Relaxed point defects in PtGa (P213)

Each is one defect in a periodic cell, named by the atoms that it adds and removes. Nearby atoms may have rearranged, and its site needn't be the most stable one. Unless it was free, the lattice is the bulk crystal's, which may come from another functional.

One Ga vacancy (Ga31Pt32), relaxed in r2SCAN:
63
Lattice="9.8385 0 0 0 9.8385 0 0 0 9.8385" pbc="T T T"
Pt 3.159 4.198 0.68
Pt 3.196 9.124 0.718
Pt 8.117 9.112 0.734
Ga 9.056 1.702 0.786
Ga 4.098 1.761 0.848
Pt 8.075 4.187 0.76
Ga 4.147 6.599 0.779
Ga 9.07 6.587 0.777
Pt 1.718 1.718 1.718
Pt 6.634 1.717 1.73
Ga 5.578 4.096 1.729
Pt 1.73 6.634 1.717
Pt 6.637 6.637 1.733
Ga 0.786 9.056 1.702
Ga 5.7 9.052 1.68
Ga 0.848 4.098 1.761
Pt 4.198 0.68 3.159
Pt 9.124 0.718 3.196
Ga 8.131 3.232 3.235
Pt 4.157 5.65 3.191
Pt 9.104 5.637 3.191
Ga 3.235 8.131 3.232
Ga 8.167 8.137 3.231
Ga 1.761 0.848 4.098
Ga 6.599 0.779 4.147
Ga 1.729 5.578 4.096
Ga 6.575 5.666 4.137
Pt 0.68 3.159 4.198
Pt 5.65 3.191 4.157
Pt 0.76 8.075 4.187
Pt 5.674 8.103 4.201
Ga 4.096 1.729 5.578
Pt 3.191 4.157 5.65
Pt 3.191 9.104 5.637
Pt 8.118 9.1 5.644
Ga 9.052 1.68 5.7
Pt 8.103 4.201 5.674
Ga 4.137 6.575 5.666
Ga 9.078 6.597 5.683
Pt 1.717 1.73 6.634
Pt 6.637 1.733 6.637
Ga 0.779 4.147 6.599
Ga 5.666 4.137 6.575
Pt 1.733 6.637 6.637
Ga 0.777 9.07 6.587
Ga 5.683 9.078 6.597
Pt 6.651 6.651 6.651
Pt 9.112 0.734 8.117
Pt 4.187 0.76 8.075
Ga 3.232 3.235 8.131
Pt 9.1 5.644 8.118
Pt 4.201 5.674 8.103
Ga 3.231 8.167 8.137
Ga 8.137 3.231 8.167
Ga 8.154 8.154 8.154
Ga 1.702 0.786 9.056
Ga 6.587 0.777 9.07
Pt 0.718 3.196 9.124
Pt 5.637 3.191 9.104
Ga 1.68 5.7 9.052
Ga 6.597 5.683 9.078
Pt 0.734 8.117 9.112
Pt 5.644 8.118 9.1
